Relaxed structures: P-6m2 TaN(10-10) on Fd-3m Co3O4(100)

4 cells of TaN(10-10) on 1 of Co3O4(100), with [1-210] along [011]; the film is strained by −1.5% and −3.2% in the plane and +1.2% along its normal. The learned potential PET-MAD placed the film on the substrate, for up to three pairs of terminations. DFT then relaxed up to 6 Å on each side of the interface, with the rest of the substrate held and the rest of the film rigid, and the same atoms of each slab alone.

The slab of Fd-3m Co3O4(100) alone (33 Co and 44 O atoms), relaxed in r2SCAN+rVV10:
77
Lattice="5.6737 0 0 0 5.6737 0 0 0 35.84" pbc="T T F"
O 4.109 0 6.784
Co 2.837 1.418 6.887
O 1.564 2.837 6.991
Co 0 0 7.89
O 2.837 1.564 8.79
O 2.837 4.109 8.79
Co 1.418 2.837 8.893
Co 4.255 2.837 8.893
O 0 1.564 8.996
O 0 4.109 8.996
Co 2.837 0 9.896
O 1.272 2.837 10.796
O 4.401 2.837 10.796
Co 0 1.418 10.899
Co 0 4.255 10.899
O 1.272 0 11.002
O 4.401 0 11.002
Co 2.837 2.837 11.902
O 0 1.272 12.802
O 0 4.401 12.802
Co 1.418 0 12.905
Co 4.255 0 12.905
O 2.837 1.272 13.008
O 2.837 4.401 13.008
Co 0 2.837 13.908
O 1.564 0 14.808
O 4.109 0 14.808
Co 2.837 1.418 14.911
Co 2.837 4.255 14.911
O 1.564 2.837 15.014
O 4.109 2.837 15.014
Co 0 0 15.914
O 2.837 1.564 16.814
O 2.837 4.109 16.814
Co 1.418 2.837 16.917
Co 4.255 2.837 16.917
O 0 1.564 17.02
O 0 4.109 17.02
Co 2.837 0 17.92
O 1.272 2.837 18.82
O 4.401 2.837 18.82
Co 0 1.418 18.923
Co 0 4.255 18.923
O 1.272 0 19.026
O 4.401 0 19.026
Co 2.837 2.837 19.926
O 0 1.272 20.826
O 0 4.401 20.826
Co 1.418 0 20.929
Co 4.255 0 20.929
O 2.837 1.272 21.032
O 2.837 4.401 21.032
Co 0 2.837 21.932
O 1.564 0 22.832
O 4.109 0 22.832
Co 2.837 1.418 22.935
Co 2.837 4.255 22.935
O 1.564 2.837 23.038
O 4.109 2.837 23.038
Co 5.669 5.658 23.938
O 2.837 1.562 24.834
O 2.835 4.103 24.832
Co 1.421 2.836 24.932
Co 4.254 2.837 24.942
O 0.002 1.583 25.002
O 5.67 4.096 25.041
Co 2.92 5.654 25.961
O 1.295 2.833 26.823
Co 0.016 1.379 26.886
O 4.418 2.829 26.884
O 1.291 0.022 27.007
O 4.474 0.011 26.977
Co 0.017 4.254 26.984
Co 2.834 2.481 27.877
O 0.297 4.351 28.792
Co 1.316 0.039 28.856
O 2.459 1.272 29.135

The strained slab of P-6m2 TaN(10-10) alone (20 N and 20 Ta atoms), relaxed in r2SCAN+rVV10:
40
Lattice="5.6737 0 0 0 5.6737 0 0 0 24" pbc="T T F"
N 1.379 2.827 6.511
N 4.216 2.827 6.511
N 1.379 5.664 6.511
N 4.216 5.664 6.511
Ta 2.798 1.409 7.144
Ta 5.635 1.409 7.144
Ta 2.798 4.246 7.144
Ta 5.635 4.246 7.144
N 2.798 2.827 8.907
N 5.635 2.827 8.907
N 2.798 5.664 8.907
N 5.635 5.664 8.907
Ta 1.38 1.409 9.766
Ta 4.217 1.409 9.766
Ta 1.38 4.245 9.766
Ta 4.217 4.245 9.766
N 1.38 2.827 11.482
N 4.217 2.827 11.482
N 1.38 5.664 11.482
N 4.217 5.664 11.482
Ta 2.796 1.409 12.345
Ta 5.633 1.409 12.345
Ta 2.796 4.246 12.345
Ta 5.633 4.246 12.345
N 2.792 2.825 14.04
N 5.629 2.825 14.04
N 2.792 5.662 14.04
N 5.629 5.662 14.04
Ta 1.374 1.408 14.903
Ta 4.211 1.408 14.903
Ta 1.374 4.245 14.903
Ta 4.211 4.245 14.903
N 1.375 2.826 16.592
N 4.212 2.826 16.592
N 1.375 5.662 16.592
N 4.212 5.662 16.592
Ta 2.793 1.409 17.476
Ta 5.63 1.409 17.476
Ta 2.793 4.246 17.476
Ta 5.63 4.246 17.476
